Relaxed structures: V2AgO6

One point defect at a time was put into V2AgO6: O vacancy (site 3 of 3); Ag vacancy; V-on-Ag antisite. The perfect cell has 36 atoms. Its lattice was held, and the atoms relaxed.

A neutral O vacancy (site 3 of 3) in V2AgO6 (P-1), 36-atom cell, spin-polarized, relaxed in PBEsol:
35
Lattice="5.7761 -4.8711 -0.0384 -3.9667 -1.2843 -6.782 4.7005 3.7022 -6.7816" pbc="T T T"
Ag 0.87 2.333 -13.503
O 2.95 1.053 -12.73
O 2.947 -1.429 -11.796
V 2.905 0.149 -11.338
O 1.089 0.411 -10.884
O 4.773 0.398 -10.814
O -0.732 0.88 -9.462
O 2.935 0.688 -9.428
V 3.255 -3.937 -8.965
V 1.109 1.03 -8.985
V 4.714 0.893 -8.925
O 7.029 -2.258 -8.601
O 3.081 -2.358 -8.54
O 3.389 -4.874 -7.602
O 1.088 0.125 -7.596
O 4.764 -0.041 -7.545
Ag -0.373 -1.254 -6.834
Ag 3.129 -1.201 -6.803
Ag 6.917 -1.207 -6.808
O 5.469 -2.786 -6.142
O 1.595 -2.561 -6.057
O 3.166 2.531 -5.89
O 3.139 -0.022 -5.069
O 1.973 -4.989 -5.048
O -0.522 -0.189 -4.875
V 5.402 -3.461 -4.657
V 1.789 -3.421 -4.642
V 3.22 1.538 -4.553
O 3.61 -2.706 -4.37
O 7.124 -3.158 -4.048
V 3.613 -2.427 -2.607
O 1.986 -3.132 -2.521
O 5.225 -3.107 -2.448
O 3.594 -0.882 -2.15
O 0.115 -1.232 -1.712

A neutral Ag vacancy in V2AgO6 (P-1), 36-atom cell, spin-polarized, relaxed in PBEsol:
{"group": "P-1", "cell": {"a": 7.556, "b": 7.961, "c": 9.044, "alpha": 108.29, "beta": 97.89, "gamma": 105.82}, "sites": [["Ag", "1h", 0.5, 0.5, 0.5], ["Ag", "2i", 0.2437, 0.7584, 0.7534], ["O", "2i", 0.0021, 0.8497, 0.4352], ["O", "2i", 0.0421, 0.1476, 0.2765], ["O", "2i", 0.0831, 0.5133, 0.763], ["O", "2i", 0.178, 0.2663, 0.9952], ["O", "2i", 0.196, 0.6369, 0.5068], ["O", "2i", 0.2257, 0.8969, 0.2881], ["O", "2i", 0.2842, 0.6179, 0.2196], ["O", "2i", 0.3078, 0.8846, 0.9978], ["O", "2i", 0.3547, 0.2605, 0.5135], ["O", "2i", 0.4079, 0.0003, 0.742], ["O", "2i", 0.4515, 0.3723, 0.2644], ["O", "2i", 0.4589, 0.6369, 0.0287], ["V", "2i", 0.1115, 0.6719, 0.342], ["V", "2i", 0.1411, 0.0893, 0.4106], ["V", "2i", 0.3725, 0.4239, 0.0993], ["V", "2i", 0.3838, 0.8326, 0.154]]}

A neutral V-on-Ag antisite in V2AgO6 (P-1), 36-atom cell, spin-polarized, relaxed in PBEsol:
{"group": "P-1", "cell": {"a": 7.556, "b": 7.961, "c": 9.044, "alpha": 108.29, "beta": 97.89, "gamma": 105.82}, "sites": [["Ag", "1h", 0.5, 0.5, 0.5], ["Ag", "2i", 0.2681, 0.7549, 0.7568], ["O", "2i", 0.0602, 0.1025, 0.2199], ["O", "2i", 0.0613, 0.8747, 0.4972], ["O", "2i", 0.0884, 0.4891, 0.7376], ["O", "2i", 0.1713, 0.2172, 0.9877], ["O", "2i", 0.1923, 0.8836, 0.0069], ["O", "2i", 0.2147, 0.8805, 0.29], ["O", "2i", 0.2371, 0.6118, 0.4895], ["O", "2i", 0.2553, 0.5918, 0.1909], ["O", "2i", 0.3153, 0.235, 0.5107], ["O", "2i", 0.4421, 0.6285, 0.0161], ["O", "2i", 0.4586, 0.3776, 0.2446], ["O", "2i", 0.4625, 0.0202, 0.7913], ["V", "1a", 0, 0, 0], ["V", "2i", 0.1227, 0.6665, 0.3523], ["V", "2i", 0.1234, 0.0695, 0.4023], ["V", "2i", 0.3373, 0.8103, 0.1272], ["V", "2i", 0.3634, 0.4135, 0.09]]}
